Relaxed surfaces of GaYF6 (R-3)

Miller indices refer to the conventional cell with roughly a = 5.4 Å, c = 14.0 Å. A slab's termination, or an adsorbate's site, needn't be the most stable one. Unless it was free, the lattice is the bulk crystal's, which may come from another functional.

A (0001) slab (36 F, 6 Ga and 6 Y atoms), relaxed in r2SCAN+rVV10 with the first 18 atoms held:
48
Lattice="5.1416 0 0 0 8.9055 0 0 0 29.6004" pbc="T T F"
Y 0 2.968 12.417
Y 2.571 7.421 12.417
F 0.711 1.354 13.696
F 3.388 3.16 13.696
F 1.043 4.391 13.696
F 3.282 5.806 13.696
F 0.817 7.613 13.696
F 3.614 8.844 13.696
Ga 0 0 14.8
Ga 2.571 4.453 14.8
F 1.528 0.061 15.905
F 4.325 1.292 15.905
F 1.86 3.099 15.905
F 4.099 4.514 15.905
F 1.754 5.745 15.905
F 4.431 7.552 15.905
Y 2.571 1.484 17.184
Y 0 5.937 17.184
F 3.338 2.088 8.334
F 5.011 7.323 8.779
F 1.019 4.604 8.917
F 0.996 1.974 9.134
F 3.555 4.812 9.163
Ga 2.38 3.295 9.446
Y 4.468 0.542 9.641
Ga 5.079 5.812 9.936
F 3.794 2.516 10.628
F 2.641 0.051 10.706
F 1.553 6.348 10.798
F 4.333 7.233 11.077
F 1.694 3.538 11.154
F 4.583 4.848 11.446
F 0.246 0.858 11.455
F 4.895 8.047 18.145
F 0.558 4.057 18.154
F 3.448 5.367 18.447
F 0.808 1.673 18.523
F 3.588 2.557 18.803
F 2.501 8.855 18.894
F 1.348 6.389 18.972
Ga 0.062 3.093 19.664
Y 0.674 8.364 19.96
Ga 2.761 5.611 20.154
F 1.587 4.093 20.437
F 4.145 6.932 20.466
F 4.123 4.301 20.683
F 0.131 1.582 20.821
F 1.804 6.818 21.266
